Relaxed crystal structures

CoNi3Ge8 (Pm-3m), relaxed in r2SCAN:
{"group": "Pm-3m", "cell": {"a": 5.652}, "sites": [["Co", "1a", 0, 0, 0], ["Ni", "3c", 0, 0.5, 0.5], ["Ge", "8g", 0.2483, 0.2483, 0.2483]]}

Ni3RhGe8 (Pm-3m), relaxed in r2SCAN:
{"group": "Pm-3m", "cell": {"a": 5.73}, "sites": [["Rh", "1a", 0, 0, 0], ["Ni", "3c", 0, 0.5, 0.5], ["Ge", "8g", 0.2545, 0.2545, 0.2545]]}

Ni3IrSi8 (Pm-3m), relaxed in r2SCAN:
{"group": "Pm-3m", "cell": {"a": 5.458}, "sites": [["Ir", "1a", 0, 0, 0], ["Ni", "3c", 0, 0.5, 0.5], ["Si", "8g", 0.2566, 0.2566, 0.2566]]}

NiGeSi (F-43m), relaxed in r2SCAN:
{"group": "F-43m", "cell": {"a": 5.538}, "sites": [["Ni", "4a", 0, 0, 0], ["Si", "4c", 0.25, 0.25, 0.25], ["Ge", "4d", 0.75, 0.75, 0.75]]}
